Relaxed structures from a DFT study of interstitial C in HfO2 (P21/c)

They can include metastable forms and reference structures, such as a clean host or a free molecule. Learned potentials proposed many of the starting structures, and made any amorphous part.

A periodic cell (CHf48O96), relaxed in HSE06:
145
Lattice="-4.2489 10.3633 -5.2169 4.2489 10.3633 5.2169 11.0918 -5.1816 -5.2374" pbc="T T T"
Hf 7.58 5.482 -8.936
O 6.122 6.567 -7.944
O 6.549 3.932 -7.729
O 6.65 9.047 -7.725
O 8.499 6.088 -7.097
O 3.34 6.061 -7.04
O 8.486 11.241 -7.05
O 8.389 0.675 -6.94
Hf 5.082 10.157 -6.755
Hf 5.04 4.968 -6.726
Hf 7.397 2.424 -6.417
Hf 2.194 7.573 -6.319
Hf 7.308 7.57 -6.312
O 9.051 -1.779 -6.058
O 3.88 3.471 -6.017
O 3.916 8.648 -6.037
O -1.222 8.671 -5.961
O 9.02 8.658 -6.021
O 9.015 3.626 -5.946
O 5.733 1.262 -5.356
O 10.836 1.281 -5.366
O 10.85 11.634 -5.36
O 10.821 -3.907 -5.348
O 0.647 6.416 -5.337
O 5.742 6.447 -5.342
O 10.865 6.46 -5.336
O 0.62 11.615 -5.335
O 5.732 11.618 -5.343
O 6.211 3.932 -5.123
O 1.137 9.107 -5.111
O 6.222 9.107 -5.113
O 8.067 1.755 -4.46
O 2.949 6.89 -4.431
O 8.064 6.881 -4.447
O -2.167 12.01 -4.432
O 2.935 12.067 -4.427
O 8.04 12.081 -4.434
Hf 9.73 -2.339 -4.156
Hf 4.682 2.781 -4.16
Hf 9.775 2.82 -4.126
Hf -0.399 7.863 -4.119
Hf 4.656 7.983 -4.141
Hf 9.754 8.001 -4.133
Hf -0.474 13.165 -4.137
Hf 4.647 13.167 -4.142
Hf 9.748 13.179 -4.145
Hf 11.984 0.217 -3.713
Hf 6.881 0.257 -3.745
Hf 1.813 5.356 -3.701
Hf 6.873 5.386 -3.711
Hf 12.001 5.4 -3.693
Hf 1.755 10.568 -3.709
Hf 6.868 10.58 -3.702
Hf 11.981 10.559 -3.693
Hf 6.856 15.766 -3.71
O 8.593 -0.835 -3.444
O 3.506 4.277 -3.4
O 8.587 4.304 -3.393
O 3.465 9.48 -3.412
O 8.579 9.493 -3.42
O 3.466 14.66 -3.412
O 8.549 14.678 -3.432
O -1.904 9.313 -3.348
O 10.42 11.714 -2.763
O 5.311 1.329 -2.735
O 10.426 1.34 -2.736
O 0.295 6.428 -2.718
O 5.316 6.51 -2.734
O 10.422 6.512 -2.738
C -2.076 8.116 -2.741
O 0.169 11.683 -2.728
O 5.296 11.693 -2.728
O 5.289 16.885 -2.731
O 5.79 -1.328 -2.514
O 0.691 3.807 -2.503
O 5.809 3.84 -2.502
O 10.903 3.849 -2.506
O 0.615 9.049 -2.502
O 5.78 9.03 -2.505
O 10.879 9.014 -2.518
O 0.67 14.204 -2.495
O 5.776 14.209 -2.507
O 2.512 0.879 -1.826
O 7.627 0.891 -1.841
O 12.724 6.036 -1.812
O 2.552 6.056 -1.807
O 7.625 6.069 -1.825
O 2.487 11.234 -1.81
O 7.618 11.244 -1.827
O 2.517 16.436 -1.84
Hf 4.219 -0.234 -1.519
Hf -0.897 4.956 -1.524
Hf 4.239 4.954 -1.523
Hf 9.327 4.967 -1.529
Hf 4.213 10.144 -1.53
Hf -0.838 10.236 -1.454
Hf 9.346 10.171 -1.53
Hf -0.893 15.336 -1.519
Hf 4.226 15.33 -1.538
Hf 1.331 2.361 -1.093
Hf 6.441 2.367 -1.097
Hf 11.552 2.374 -1.099
Hf 1.329 7.543 -1.1
Hf 6.451 7.561 -1.097
Hf 11.549 7.556 -1.102
Hf 6.432 12.73 -1.093
Hf 1.352 12.763 -1.082
Hf 1.33 17.917 -1.097
O 3.033 3.461 -0.789
O 8.145 3.47 -0.799
O 13.264 3.459 -0.823
O 3.033 8.647 -0.807
O 8.155 8.67 -0.804
O 3.049 13.834 -0.8
O 4.886 6.438 -0.121
O 9.982 6.443 -0.128
O 4.866 11.615 -0.117
O 0.239 3.935 0.114
O 5.346 3.916 0.113
O 10.457 3.924 0.099
O 0.265 9.126 0.121
O 5.348 9.104 0.105
O 10.477 9.112 0.094
O 0.241 14.292 0.123
O 5.36 14.273 0.106
O 0.223 19.491 0.12
O 2.102 17.168 0.724
O 2.069 6.891 0.785
O 7.196 6.893 0.779
O 12.275 6.921 0.798
O 2.074 12.089 0.808
O 7.191 12.062 0.781
Hf 3.789 7.981 1.074
Hf 8.908 7.997 1.073
Hf 3.803 13.164 1.094
Hf 6.014 5.401 1.509
Hf 6.013 10.573 1.517
O 2.596 4.29 1.816
O 2.613 9.481 1.811
O 7.709 9.464 1.824
O 2.63 14.672 1.803
O 4.441 6.506 2.482
O 4.439 11.675 2.498
O 4.92 9.019 2.716
Hf 3.353 10.136 3.69

A periodic cell (CHf48O96, charge +2), relaxed in HSE06:
145
Lattice="-4.2489 10.3633 -5.2169 4.2489 10.3633 5.2169 11.0918 -5.1816 -5.2374" pbc="T T T"
Hf 7.652 5.255 -8.849
O 6.15 6.514 -7.967
O 6.633 3.834 -7.728
O 6.557 9.115 -7.727
O 8.502 11.223 -7.113
O 8.461 0.834 -7.014
O 3.356 6.057 -7.038
O 8.399 5.866 -6.921
Hf 5.062 4.985 -6.729
Hf 5.051 10.139 -6.722
Hf 7.364 7.583 -6.383
Hf 7.296 2.363 -6.302
Hf 2.182 7.557 -6.315
O 9.061 3.394 -6.084
O 9.061 -1.754 -6.047
O 3.894 3.476 -6.01
O -1.199 8.634 -6.03
O 3.887 8.649 -6.02
O 9.038 8.716 -5.978
O 5.732 6.445 -5.35
O 10.848 6.438 -5.364
O 0.646 11.637 -5.355
O 11.014 -3.937 -5.322
O 5.728 1.253 -5.339
O 10.83 1.261 -5.337
O 0.612 6.452 -5.331
O 5.73 11.621 -5.345
O 10.851 11.609 -5.327
O 6.222 3.925 -5.129
O 1.103 9.122 -5.12
O 6.214 9.104 -5.12
O 8.05 12.042 -4.466
O 8.029 1.74 -4.417
O 2.939 6.891 -4.434
O 8.053 6.931 -4.438
O 2.909 12.104 -4.426
Hf 9.736 2.843 -4.159
Hf 4.674 7.968 -4.157
Hf -0.137 13.15 -4.233
Hf 9.734 -2.373 -4.139
Hf 4.653 2.804 -4.142
Hf -0.456 7.991 -4.137
Hf 9.764 7.992 -4.133
Hf 9.719 13.146 -4.138
Hf 4.658 13.163 -4.139
O -2.205 12.279 -4.042
Hf 6.859 0.209 -3.724
Hf 11.842 0.298 -3.719
Hf 1.762 5.409 -3.712
Hf 6.882 5.423 -3.74
Hf 11.994 5.388 -3.71
Hf 1.806 10.539 -3.687
Hf 6.861 10.559 -3.704
Hf 11.993 10.574 -3.693
Hf 6.866 15.752 -3.706
O 8.601 4.348 -3.452
O -1.607 9.583 -3.476
O 8.561 -0.878 -3.441
O 3.453 4.283 -3.388
O 3.494 9.477 -3.41
O 8.588 9.49 -3.404
O 3.481 14.683 -3.424
O 8.583 14.662 -3.412
O -1.846 14.265 -3.321
C -2.497 13.14 -3.113
O 5.302 1.331 -2.733
O 10.393 1.379 -2.742
O 0.191 6.508 -2.717
O 5.303 6.505 -2.733
O 10.441 6.515 -2.733
O 0.224 11.711 -2.74
O 5.297 11.688 -2.731
O 10.421 11.7 -2.729
O 5.299 16.877 -2.731
O 0.61 14.25 -2.556
O 5.784 -1.335 -2.517
O 0.678 3.844 -2.504
O 5.791 3.848 -2.528
O 10.905 3.861 -2.514
O 0.671 9.014 -2.509
O 5.792 9.019 -2.498
O 10.909 9.029 -2.517
O 5.783 14.204 -2.507
O 7.609 0.862 -1.836
O 2.509 6.052 -1.827
O 7.619 6.06 -1.824
O 12.76 6.057 -1.829
O 2.504 11.214 -1.801
O 7.619 11.25 -1.825
O 2.492 16.416 -1.797
O 2.497 0.901 -1.721
Hf 4.232 4.988 -1.561
Hf 4.221 -0.221 -1.543
Hf -0.91 4.972 -1.531
Hf 9.343 4.985 -1.543
Hf -0.894 10.138 -1.513
Hf 4.229 10.139 -1.515
Hf 9.328 10.149 -1.539
Hf 4.229 15.33 -1.53
Hf -0.859 15.383 -1.439
Hf 1.302 2.441 -1.157
Hf 6.508 2.383 -1.16
Hf 11.548 2.383 -1.104
Hf 1.329 7.547 -1.092
Hf 6.452 7.562 -1.097
Hf 11.561 7.552 -1.109
Hf 1.331 12.728 -1.084
Hf 6.441 12.735 -1.09
Hf 1.339 17.934 -1.071
O 8.198 3.447 -0.843
O 13.268 3.455 -0.818
O 3.034 8.632 -0.79
O 8.154 8.657 -0.798
O 3.035 13.823 -0.825
O 3.067 3.464 -0.703
O 4.883 6.439 -0.114
O 9.991 6.441 -0.124
O 4.872 11.619 -0.115
O 0.265 3.929 0.127
O 10.479 3.917 0.099
O 5.462 3.965 0.066
O 0.249 9.1 0.113
O 5.346 9.111 0.124
O 10.479 9.101 0.087
O 0.271 14.294 0.105
O 5.341 14.298 0.102
O 0.212 19.432 0.135
O 2.103 6.792 0.78
O 7.192 6.932 0.803
O 12.313 6.876 0.772
O 2.07 12.077 0.784
O 7.173 12.081 0.813
O 2.054 17.298 0.834
Hf 3.783 7.977 1.083
Hf 8.917 8 1.075
Hf 3.78 13.167 1.057
Hf 6.053 5.451 1.526
Hf 6.004 10.578 1.527
O 2.613 9.469 1.821
O 7.719 9.506 1.817
O 2.626 14.683 1.801
O 4.417 6.5 2.501
O 4.446 11.711 2.495
O 4.926 9.029 2.737
Hf 3.363 10.142 3.703

A periodic cell (CHf48O96, charge +3, net moment 1 μB), relaxed in HSE06:
145
Lattice="-4.2489 10.3633 -5.2169 4.2489 10.3633 5.2169 11.0918 -5.1816 -5.2374" pbc="T T T"
Hf 7.76 5.432 -9.077
O 6.311 6.544 -7.959
O 6.634 9.068 -7.722
O 7.04 4.141 -7.336
O 8.485 0.912 -7.035
O 3.382 6.055 -7.037
O 8.461 11.202 -7.031
O 8.488 5.852 -6.899
Hf 5.002 4.973 -6.666
Hf 5.047 10.145 -6.749
C 7.933 4.709 -6.445
Hf 2.182 7.57 -6.31
Hf 7.237 7.65 -6.273
Hf 7.194 2.206 -6.225
O 8.824 3.777 -6.054
O 9.043 8.549 -6.116
O 9.021 -1.708 -6.03
O 3.882 3.451 -6.008
O 3.911 8.63 -6.022
O -1.224 8.666 -6.006
O 10.879 -3.922 -5.384
O 10.896 6.439 -5.371
O 10.846 11.605 -5.357
O 5.705 1.167 -5.322
O 10.815 1.282 -5.349
O 5.721 6.427 -5.33
O 0.623 6.45 -5.347
O 0.643 11.634 -5.341
O 5.715 11.594 -5.342
O 1.112 9.113 -5.131
O 6.219 9.077 -5.121
O 6.139 3.828 -5.042
O 8.08 1.693 -4.461
O 7.995 12.062 -4.467
O 2.927 6.895 -4.42
O 8.034 6.909 -4.438
O -2.163 12.105 -4.384
O 2.957 12.104 -4.431
Hf 9.674 13.074 -4.286
Hf 9.778 -2.367 -4.15
Hf -0.46 7.984 -4.156
Hf 9.762 7.979 -4.168
Hf -0.425 13.195 -4.158
Hf 4.59 2.79 -4.081
Hf 9.798 2.787 -4.081
Hf 4.631 7.965 -4.119
Hf 4.674 13.183 -4.141
Hf 1.824 10.591 -3.756
Hf 6.853 0.166 -3.68
Hf 11.996 0.204 -3.713
Hf 1.746 5.395 -3.702
Hf 6.871 5.373 -3.703
Hf 12.001 5.419 -3.72
Hf 6.827 10.559 -3.692
Hf 11.991 10.587 -3.712
Hf 6.915 15.746 -3.719
O 8.59 9.504 -3.467
O 8.576 -0.896 -3.416
O 3.458 4.306 -3.403
O 8.583 4.28 -3.431
O -1.584 9.528 -3.379
O 3.508 9.511 -3.436
O 3.496 14.673 -3.413
O 8.797 14.658 -3.359
O 10.423 6.534 -2.755
O 5.305 1.327 -2.724
O 10.402 1.351 -2.733
O 0.185 6.519 -2.723
O 5.3 6.505 -2.723
O 0.217 11.699 -2.745
O 5.291 11.7 -2.722
O 10.424 11.848 -2.724
O 5.356 16.866 -2.748
O 5.788 -1.335 -2.508
O 10.9 3.849 -2.539
O 0.665 3.851 -2.502
O 5.776 3.851 -2.48
O 0.77 9 -2.533
O 5.784 9.024 -2.502
O 10.888 9.069 -2.513
O 0.681 14.207 -2.51
O 5.83 14.212 -2.518
O 2.495 0.872 -1.798
O 7.611 0.876 -1.833
O 2.495 6.026 -1.804
O 7.618 6.047 -1.835
O 12.726 6.056 -1.846
O 2.47 11.21 -1.806
O 7.611 11.234 -1.842
O 2.528 16.431 -1.819
Hf -0.584 10.19 -1.602
Hf 4.215 -0.205 -1.531
Hf -0.893 4.971 -1.523
Hf 4.23 4.971 -1.52
Hf 9.334 4.981 -1.54
Hf 4.208 10.146 -1.513
Hf 9.276 10.093 -1.549
Hf -0.893 15.316 -1.548
Hf 4.249 15.336 -1.543
Hf 1.338 2.401 -1.116
Hf 6.453 2.396 -1.1
Hf 11.507 2.356 -1.132
Hf 1.359 7.514 -1.086
Hf 6.424 7.541 -1.095
Hf 11.556 7.569 -1.101
Hf 6.417 12.723 -1.092
Hf 1.375 12.786 -1.081
Hf 1.342 17.905 -1.094
O 13.247 3.441 -0.88
O 3.062 3.453 -0.809
O 8.191 3.465 -0.818
O 3.048 8.625 -0.81
O 8.151 8.622 -0.82
O 3.068 13.84 -0.806
O 4.867 6.439 -0.108
O 10.017 6.417 -0.122
O 4.851 11.616 -0.117
O 0.248 3.931 0.11
O 5.375 3.936 0.106
O 10.516 3.913 0.096
O 0.179 9.083 0.06
O 5.351 9.097 0.114
O 10.469 9.063 0.104
O 0.228 14.298 0.104
O 5.361 14.293 0.101
O 0.211 19.456 0.179
O 2.051 6.911 0.813
O 7.195 6.884 0.777
O 12.352 6.855 0.771
O 2.071 12.114 0.809
O 7.157 12.054 0.788
O 2.067 17.271 0.797
Hf 3.79 7.978 1.089
Hf 8.9 7.969 1.079
Hf 3.797 13.175 1.088
Hf 6.025 5.399 1.52
Hf 5.999 10.558 1.523
O 2.626 4.326 1.778
O 2.613 9.509 1.777
O 7.724 9.475 1.807
O 2.601 14.691 1.809
O 4.446 6.504 2.501
O 4.441 11.698 2.489
O 4.904 9.022 2.741
Hf 3.341 10.158 3.665

A periodic cell (CHf48O96, charge +4), relaxed in HSE06:
145
Lattice="-4.2489 10.3633 -5.2169 4.2489 10.3633 5.2169 11.0918 -5.1816 -5.2374" pbc="T T T"
Hf 7.61 5.568 -8.832
O 6.109 6.577 -7.876
O 6.697 3.876 -7.849
O 6.653 9.061 -7.723
O 8.483 0.877 -7.053
O 3.351 6.002 -6.998
O 8.493 6 -7.049
O 8.486 11.252 -7.02
Hf 5.065 4.954 -6.729
Hf 5.083 10.169 -6.747
Hf 7.331 2.406 -6.341
Hf 2.233 7.535 -6.319
Hf 7.284 7.588 -6.272
O 9.073 3.475 -6.151
O -1.32 8.666 -6.089
O 9.017 -1.714 -6.032
O 3.912 3.42 -6.023
O 3.925 8.627 -6.047
O 9.028 8.615 -6.05
C -2.044 9.685 -5.488
O 10.844 1.257 -5.35
O 5.77 11.629 -5.353
O 10.772 -3.934 -5.283
O 5.753 1.268 -5.337
O 5.73 6.427 -5.313
O 0.589 6.452 -5.337
O 10.883 6.463 -5.308
O 0.667 11.623 -5.33
O 10.839 11.642 -5.338
O 6.238 3.924 -5.165
O 1.074 9.079 -5.173
O 6.216 9.097 -5.117
O 8.068 1.763 -4.464
O 2.898 6.907 -4.405
O 8.057 6.904 -4.428
O 2.947 12.088 -4.408
O 8.002 12.109 -4.386
Hf 4.656 2.791 -4.158
Hf 9.79 2.816 -4.164
O -1.573 9.77 -4.188
O -2.341 12.316 -4.234
Hf 9.714 -2.341 -4.134
Hf -0.395 7.845 -4.147
Hf 4.64 7.964 -4.136
Hf 9.764 8.008 -4.126
Hf 9.656 13.09 -4.077
Hf -0.477 13.164 -4.115
Hf 4.678 13.161 -4.142
Hf 6.914 0.244 -3.754
Hf 11.975 0.227 -3.696
Hf 1.792 5.355 -3.679
Hf 6.883 5.384 -3.711
Hf 12.008 5.419 -3.696
Hf 6.842 10.543 -3.682
Hf 1.744 10.592 -3.71
Hf 11.998 10.572 -3.7
Hf 6.868 15.759 -3.704
O 8.635 4.328 -3.453
O 8.614 -0.805 -3.446
O 3.505 4.319 -3.433
O 3.431 9.477 -3.434
O 8.589 9.51 -3.424
O 3.494 14.67 -3.426
O 8.595 14.678 -3.406
O 5.3 1.318 -2.723
O 10.428 1.379 -2.723
O 0.214 6.497 -2.721
O 5.298 6.488 -2.721
O 10.442 6.533 -2.72
O 0.145 11.688 -2.716
O 5.288 11.679 -2.725
O 10.417 11.698 -2.714
O 5.307 16.877 -2.722
O 0.478 9.03 -2.553
O 5.849 -1.355 -2.537
O 0.659 3.829 -2.479
O 5.808 3.824 -2.532
O 10.96 3.867 -2.504
O 5.762 9.011 -2.532
O 10.905 9.044 -2.513
O 0.68 14.19 -2.51
O 5.797 14.185 -2.504
O 7.596 0.87 -1.826
O 2.479 5.989 -1.762
O 7.626 6.042 -1.824
O 12.77 6.068 -1.82
O 2.446 11.208 -1.812
O 7.596 11.217 -1.791
O 2.511 16.397 -1.822
Hf 4.465 -0.177 -1.579
Hf 4.187 10.145 -1.565
Hf 4.231 4.947 -1.542
Hf -0.913 4.97 -1.526
Hf 9.356 4.98 -1.545
Hf 9.333 10.155 -1.521
Hf -0.922 15.297 -1.537
Hf 4.248 15.308 -1.55
Hf -0.825 10.24 -1.411
Hf 1.224 17.748 -1.204
O 2.392 0.422 -1.078
Hf 6.486 2.412 -1.08
Hf 11.567 2.398 -1.108
Hf 1.31 7.545 -1.089
Hf 6.446 7.536 -1.116
Hf 11.544 7.574 -1.093
Hf 6.432 12.72 -1.077
Hf 1.36 12.775 -1.072
Hf 1.268 2.456 -0.971
O 3.086 3.296 -0.886
O 8.193 3.467 -0.811
O 13.512 3.456 -0.752
O 3.021 8.622 -0.84
O 8.141 8.658 -0.792
O 3.079 13.815 -0.8
O 4.872 6.433 -0.13
O 9.975 6.448 -0.117
O 4.863 11.599 -0.112
O 0.836 19.713 -0.14
O 5.34 9.102 0.04
O 0.23 3.934 0.101
O 5.338 3.926 0.087
O 10.512 3.932 0.091
O 0.26 9.137 0.111
O 10.467 9.116 0.09
O 0.24 14.304 0.109
O 5.373 14.29 0.111
O 2.025 6.941 0.81
O 7.166 6.919 0.804
O 12.266 6.931 0.821
O 2.106 12.102 0.823
O 2.056 17.317 0.789
O 7.162 12.059 0.894
Hf 3.769 7.949 1.03
Hf 8.899 7.98 1.061
Hf 3.822 13.169 1.092
Hf 5.982 10.463 1.417
Hf 6.021 5.363 1.478
O 2.645 4.379 1.766
O 2.652 9.53 1.778
O 2.633 14.693 1.786
O 7.742 9.548 1.876
O 4.415 6.447 2.463
O 4.935 8.936 2.617
O 4.651 11.659 2.558
Hf 3.381 10.195 3.606

A periodic cell (CHf48O96, charge -4), relaxed in HSE06:
145
Lattice="-4.2489 10.3633 -5.2169 4.2489 10.3633 5.2169 11.0918 -5.1816 -5.2374" pbc="T T T"
Hf 7.716 5.423 -8.908
O 6.128 6.524 -7.942
O 6.623 3.847 -7.707
O 6.649 9.051 -7.73
O 8.498 0.884 -7.051
O 3.286 5.899 -7.072
O 8.451 6.079 -7.052
O 8.55 11.3 -7.094
Hf 5.064 4.965 -6.734
Hf 4.958 10.117 -6.607
Hf 2.207 7.494 -6.391
Hf 7.312 2.381 -6.313
Hf 7.252 7.587 -6.311
O 4.048 8.302 -6.348
O 9.033 -1.668 -6.006
O 3.905 3.437 -6.028
O 8.989 3.485 -6.038
O 9.027 8.647 -6.043
O -1.22 8.673 -6.013
O 5.74 1.247 -5.362
O 0.595 6.425 -5.373
O 10.877 6.46 -5.362
O 10.849 -3.895 -5.304
O 10.778 1.225 -5.293
O 5.783 6.381 -5.34
O 10.86 11.616 -5.346
O 5.789 11.676 -5.338
O 1.134 9.053 -5.165
O 6.208 3.901 -5.105
O 6.307 9.085 -5.126
O 3.947 10.012 -4.683
O 2.984 6.726 -4.6
O 8.031 1.745 -4.431
O 8.083 6.888 -4.439
O 8.08 12.034 -4.437
O -2.169 12.074 -4.415
O 2.822 12.243 -4.392
Hf 9.807 2.788 -4.179
Hf 9.784 7.978 -4.17
Hf 9.757 -2.31 -4.099
Hf 4.651 2.802 -4.141
Hf -0.458 8.015 -4.135
Hf 4.514 8.067 -4.146
Hf -0.414 13.117 -4.128
Hf 4.613 13.141 -4.144
Hf 9.755 13.153 -4.123
Hf 12 0.271 -3.75
Hf 6.874 0.233 -3.723
Hf 1.757 5.405 -3.725
Hf 6.872 5.411 -3.717
Hf 12.027 5.356 -3.717
Hf 2.141 10.307 -3.714
Hf 6.833 10.556 -3.713
Hf 12.002 10.565 -3.714
Hf 6.873 15.734 -3.743
O 8.587 -0.802 -3.427
O 3.46 4.267 -3.408
O 8.592 4.305 -3.428
O -1.72 9.469 -3.417
O 8.608 9.487 -3.43
O 3.488 14.715 -3.432
O 8.587 14.656 -3.423
O 5.288 1.324 -2.767
O 0.206 6.525 -2.782
O 10.466 6.503 -2.766
O 5.304 16.876 -2.778
O 10.445 1.354 -2.711
O 5.337 6.505 -2.725
C 3.103 8.684 -2.691
O 0.162 11.721 -2.694
O 5.311 11.699 -2.71
O 10.439 11.68 -2.734
O 5.783 -1.335 -2.541
O 0.671 3.835 -2.496
O 5.78 3.848 -2.506
O 10.902 3.852 -2.508
O 10.916 9.023 -2.518
O 0.525 9.094 -2.541
O 5.856 9.076 -2.499
O 0.71 14.222 -2.504
O 5.765 14.189 -2.514
O 2.622 11.326 -1.919
O 2.496 0.873 -1.82
O 7.562 0.891 -1.824
O 2.497 6.021 -1.842
O 7.642 6.075 -1.83
O 12.762 6.106 -1.809
O 7.636 11.247 -1.83
O 2.521 16.441 -1.823
Hf 9.335 4.955 -1.561
Hf 9.329 10.144 -1.558
Hf 4.238 -0.207 -1.53
Hf -0.838 5.028 -1.504
Hf 4.205 4.979 -1.539
Hf 4.195 10.04 -1.478
Hf -0.914 10.182 -1.535
Hf -0.888 15.305 -1.541
Hf 4.22 15.318 -1.536
Hf 1.701 7.857 -1.31
Hf 1.35 12.689 -1.152
Hf 1.332 2.388 -1.068
Hf 6.407 2.389 -1.077
Hf 11.56 2.367 -1.103
Hf 6.415 7.554 -1.124
Hf 11.584 7.575 -1.1
Hf 6.424 12.713 -1.096
Hf 1.336 17.913 -1.066
O 3.041 3.459 -0.808
O 8.155 3.469 -0.826
O 8.152 8.651 -0.821
O 3.042 13.844 -0.795
O 13.233 3.506 -0.701
O 4.815 1.288 -0.206
O 10.002 6.45 -0.161
O 2.847 9.181 -0.226
O 4.846 6.473 -0.122
O 4.905 11.637 -0.051
O 0.27 3.926 0.119
O 10.454 3.926 0.09
O 5.337 3.969 0.098
O 0.198 9.144 0.104
O 5.361 9.051 0.143
O 10.465 9.113 0.083
O 0.259 14.287 0.103
O 5.357 14.276 0.105
O 0.233 19.468 0.144
O 2.14 6.887 0.696
O 7.191 6.891 0.765
O 12.291 6.923 0.811
O 2.114 12.02 0.766
O 7.21 12.045 0.785
O 2.08 17.252 0.794
Hf 8.898 7.995 1.048
Hf 3.791 13.159 1.088
Hf 3.759 8.023 1.19
Hf 6.006 5.411 1.506
Hf 6.003 10.586 1.532
O 2.633 4.296 1.803
O 7.709 9.472 1.8
O 2.608 14.657 1.816
O 2.498 9.342 2.114
O 4.468 6.511 2.526
O 4.422 11.684 2.523
O 4.918 9.046 2.766
Hf 3.349 10.148 3.783

A periodic cell (CHf48O96, charge -3, net moment 1 μB), relaxed in HSE06:
145
Lattice="-4.2489 10.3633 -5.2169 4.2489 10.3633 5.2169 11.0918 -5.1816 -5.2374" pbc="T T T"
Hf 7.835 5.429 -9.091
O 6.179 6.495 -7.959
O 6.633 3.831 -7.722
O 6.682 9.018 -7.733
O 8.49 6.011 -7.08
O 8.469 0.871 -7.036
O 3.356 6.059 -7.031
O 8.481 11.241 -7.031
Hf 5.105 10.136 -6.764
Hf 5.074 4.926 -6.733
Hf 7.315 7.5 -6.356
Hf 7.27 2.375 -6.296
Hf 2.167 7.585 -6.321
O -1.015 8.371 -6.101
O 9.027 8.615 -6.056
O 8.999 -1.703 -6.032
O 3.861 3.462 -5.992
O 9.011 3.459 -6.043
O 3.913 8.642 -6.033
O 10.846 1.271 -5.366
O 10.842 6.421 -5.352
O 5.756 11.623 -5.364
O 10.748 -3.868 -5.322
O 5.734 1.228 -5.34
O 0.658 6.391 -5.32
O 5.732 6.414 -5.347
O 10.87 11.613 -5.344
O 0.599 11.685 -5.304
O 6.177 3.881 -5.081
O 1.115 9.135 -5.089
O 6.223 9.082 -5.137
O 8.047 6.847 -4.457
O 8.067 12.067 -4.48
O 8.06 1.707 -4.431
O 2.932 6.917 -4.416
O 2.943 12.072 -4.426
Hf 9.759 2.802 -4.157
Hf -0.431 7.958 -4.152
Hf 9.755 7.96 -4.161
O -2.264 12.324 -4.248
Hf 4.655 13.172 -4.164
Hf 9.796 -2.393 -4.145
Hf 4.456 2.658 -4.053
Hf 4.645 7.989 -4.147
Hf -0.45 13.226 -4.089
Hf 9.762 13.179 -4.143
Hf 6.883 10.571 -3.757
Hf 6.882 0.186 -3.691
Hf 11.992 0.212 -3.724
Hf 1.762 5.385 -3.699
Hf 6.828 5.355 -3.707
Hf 12.013 5.391 -3.691
Hf 1.753 10.58 -3.699
Hf 11.983 10.582 -3.704
Hf 6.87 15.771 -3.698
O -1.582 9.5 -3.467
O 8.62 -0.869 -3.416
O 3.474 4.324 -3.413
O 8.569 4.296 -3.417
O 8.58 9.448 -3.445
O 3.483 9.498 -3.417
O 8.553 14.644 -3.399
O 3.48 14.669 -3.429
O 10.44 1.338 -2.754
O 5.307 11.679 -2.772
O 5.416 1.3 -2.719
O 0.196 6.511 -2.725
O 5.308 6.528 -2.735
O 10.415 6.509 -2.733
O 0.191 11.694 -2.71
O 10.411 11.685 -2.74
O 5.283 16.861 -2.724
O 5.85 -1.378 -2.543
O 5.762 3.844 -2.454
O 0.667 3.858 -2.517
O 10.887 3.856 -2.519
O 0.685 9.026 -2.488
O 5.796 9.037 -2.512
O 10.887 9.021 -2.511
O 0.675 14.2 -2.48
O 5.772 14.207 -2.54
O 2.955 1.733 -2.427
O 7.665 11.27 -1.97
O 7.671 0.881 -1.803
O 2.515 6.085 -1.827
O 7.609 6.065 -1.813
O 12.746 6.053 -1.819
O 2.497 11.23 -1.806
O 2.476 16.347 -1.787
Hf 4 -0.106 -1.47
Hf -0.892 4.95 -1.522
Hf 4.226 4.976 -1.511
Hf 9.322 4.975 -1.541
Hf -0.898 10.137 -1.532
Hf 9.329 10.148 -1.546
Hf 4.231 10.155 -1.51
Hf -0.889 15.343 -1.505
Hf 4.228 15.314 -1.531
Hf 6.427 12.688 -1.158
C 1.918 0.195 -1.13
Hf 1.43 2.337 -1.084
Hf 6.437 2.356 -1.101
Hf 11.587 2.402 -1.116
Hf 11.566 7.546 -1.096
Hf 1.325 7.559 -1.092
Hf 6.44 7.588 -1.08
Hf 1.32 12.726 -1.079
Hf 1.371 17.927 -1.092
O 8.157 3.465 -0.816
O 13.279 3.502 -0.82
O 3.037 8.656 -0.812
O 8.146 8.674 -0.788
O 3.03 13.827 -0.822
O 3.025 3.608 -0.677
O 4.815 11.672 -0.17
O 9.975 6.44 -0.12
O 4.88 6.456 -0.122
O 5.387 3.948 0.132
O 10.469 3.932 0.088
O 0.217 3.96 0.106
O 0.235 9.106 0.117
O 5.351 9.133 0.101
O 10.467 9.097 0.09
O 0.229 14.278 0.125
O 5.371 14.268 0.09
O 0.208 19.406 0.129
O 7.243 11.816 0.471
O 2.058 6.909 0.796
O 7.18 6.926 0.821
O 12.28 6.914 0.802
O 2.045 12.1 0.801
O 2.063 17.279 0.827
Hf 3.792 7.991 1.069
Hf 8.918 8.016 1.113
Hf 3.795 13.175 1.063
Hf 6.017 5.406 1.523
Hf 6.045 10.616 1.703
O 2.647 4.396 1.839
O 2.612 9.497 1.801
O 7.744 9.507 1.85
O 2.601 14.679 1.799
O 4.356 11.729 2.438
O 4.447 6.481 2.492
O 4.864 8.91 2.646
Hf 3.483 10.188 3.697
